Relaxed crystal structures

Mg2FeCo5As2 (P4/mbm), relaxed in r2SCAN:
{"group": "P4/mbm", "cell": {"a": 9.316, "c": 3.072}, "sites": [["Mg", "4g", 0.3283, 0.8283, 0], ["Fe", "2a", 0, 0, 0], ["Co", "8j", 0.1971, 0.0584, 0.5], ["Co", "2c", 0, 0.5, 0.5], ["As", "4g", 0.131, 0.631, 0]]}
